Relaxed surfaces of HgAuTeF (P21/m)

Miller indices refer to the conventional cell with roughly a = 4.8 Å, b = 7.3 Å, c = 5.8 Å, beta = 91.2°. A slab's termination, or an adsorbate's site, needn't be the most stable one. Unless it was free, the lattice is the bulk crystal's, which may come from another functional.

A (101) slab (6 Au, 6 F, 6 Hg and 6 Te atoms), relaxed in r2SCAN with the first 10 atoms held:
24
Lattice="7.507 0 0 0 7.4049 0 0 0 25.0418" pbc="T T F"
Te 0.898 5.554 10.632
Te 3.553 1.851 10.77
Au 1.068 1.851 11.164
F 6.517 1.851 11.328
Hg 4.451 0 12.521
Hg 4.451 3.702 12.521
F 2.385 5.554 13.714
Au 0.327 5.554 13.878
Te 5.349 5.554 14.272
Te 0.497 1.851 14.41
Te 6.513 1.851 7.164
Au 4.072 1.851 7.676
F 2.036 1.851 7.939
Hg 7.468 0.063 8.95
Hg 7.468 3.64 8.95
F 5.383 5.554 9.794
Au 3.367 5.554 10.146
Au 5.535 1.851 14.896
F 3.519 1.851 15.248
Hg 1.435 3.765 16.092
Hg 1.435 7.342 16.092
F 6.866 5.554 17.103
Au 4.83 5.554 17.366
Te 2.389 5.554 17.878

A (100) slab (6 Au, 6 F, 6 Hg and 6 Te atoms), relaxed in r2SCAN with the first 10 atoms held:
24
Lattice="5.7499 0 0 0 7.4049 0 0 0 28.8067" pbc="T T F"
F 4.905 5.554 11.882
F 0.783 1.851 12.172
Au 3.417 5.554 13.312
Te 3.885 1.851 13.616
Hg 5.689 0 14.403
Hg 5.689 3.702 14.403
Te 1.742 5.554 15.19
Au 2.211 1.851 15.495
F 4.844 5.554 16.635
F 0.722 1.851 16.924
F 5.131 5.554 7.576
Te 3.951 1.851 8.825
Au 3.478 5.554 8.754
Hg 5.682 3.734 9.707
Hg 5.682 7.373 9.707
Te 1.733 5.554 10.54
Au 2.264 1.851 10.713
Au 3.363 5.554 18.094
Te 3.894 1.851 18.266
Hg 5.695 0.031 19.1
Hg 5.695 3.671 19.1
Te 1.677 5.554 19.982
Au 2.149 1.851 20.053
F 0.497 1.851 21.231

A (102) slab (10 Au, 10 F, 10 Hg and 10 Te atoms), relaxed in r2SCAN with the first 24 atoms held:
40
Lattice="7.4049 0 0 0 11.1725 0 0 0 29.8435" pbc="T T F"
Te 5.554 6.819 11.978
F 1.851 8.83 12.022
Au 5.554 4.341 12.415
Hg 0 0 12.476
Hg 3.702 0 12.476
Au 1.851 6.832 12.537
F 5.554 2.342 12.93
Te 1.851 4.353 12.974
Te 5.554 10.894 14.424
F 1.851 1.733 14.467
Hg 0 4.075 14.922
Hg 3.702 4.075 14.922
Au 5.554 8.416 14.861
Au 1.851 10.907 14.983
F 5.554 6.417 15.376
Te 1.851 8.429 15.42
Te 5.554 3.797 16.87
F 1.851 5.808 16.913
Au 5.554 1.318 17.307
Au 1.851 3.809 17.428
Hg 0 8.15 17.368
Hg 3.702 8.15 17.368
F 5.554 10.492 17.822
Te 1.851 1.331 17.865
F 1.851 0.353 7.604
Au 1.851 9.537 7.786
Te 1.851 7.074 7.999
F 1.851 4.737 9.908
Hg 0.109 6.834 10.056
Hg 3.594 6.834 10.056
Au 1.851 2.704 10.255
Te 1.851 0.242 10.506
Te 5.554 7.908 19.337
Au 5.554 5.446 19.589
Hg 3.811 1.316 19.788
Hg 7.296 1.316 19.788
F 5.554 3.413 19.935
Te 5.554 1.076 21.844
Au 5.554 9.785 22.057
F 5.554 7.797 22.24

A (110) slab (12 Au, 12 F, 12 Hg and 12 Te atoms), relaxed in r2SCAN with the first 18 atoms held:
48
Lattice="5.7499 0 0 0.1226 17.5974 0 0 0 26.2585" pbc="T T F"
Hg 5.75 6.232 11.13
Hg 5.811 15.031 11.13
Te 3.947 8.215 11.467
Te 4.008 17.014 11.467
F 4.905 3.469 12.007
F 4.967 12.267 12.007
Au 2.272 7.2 13.048
Au 2.333 15.999 13.048
Hg 5.689 0.549 13.129
Hg 5.75 9.348 13.129
Au 3.417 2.697 13.21
Au 3.478 11.495 13.21
F 0.783 6.428 14.251
F 0.844 15.227 14.251
Te 1.742 1.682 14.791
Te 1.803 10.481 14.791
Hg 5.689 3.665 15.129
Hg 5.75 12.464 15.129
Te 4.221 1.808 7.27
Te 4.385 10.746 7.484
Hg 5.478 17.158 7.94
F 5.105 5.484 8.036
F 0.387 15.326 8.443
Au 3.253 12.684 8.823
Au 2.395 1.104 8.859
Au 2.633 9.696 9.005
Hg 0.044 3.164 9.066
Au 3.522 5.091 9.249
Hg 0.284 11.592 9.475
F 0.855 0.394 10.055
F 1.048 9.088 10.249
Te 1.779 4.228 10.821
Te 1.943 13.144 11
Te 3.807 5.552 15.259
Te 3.971 14.467 15.437
F 4.702 9.607 16.009
F 4.772 0.704 16.204
Hg 5.466 7.103 16.783
Au 2.228 13.604 17.009
Hg 5.706 15.531 17.193
Au 3.117 9 17.253
Au 2.497 6.012 17.435
Au 3.355 17.592 17.399
F 5.363 3.37 17.815
F 0.645 13.211 18.222
Hg 0.272 1.537 18.318
Te 1.365 7.949 18.774
Te 1.529 16.887 18.988
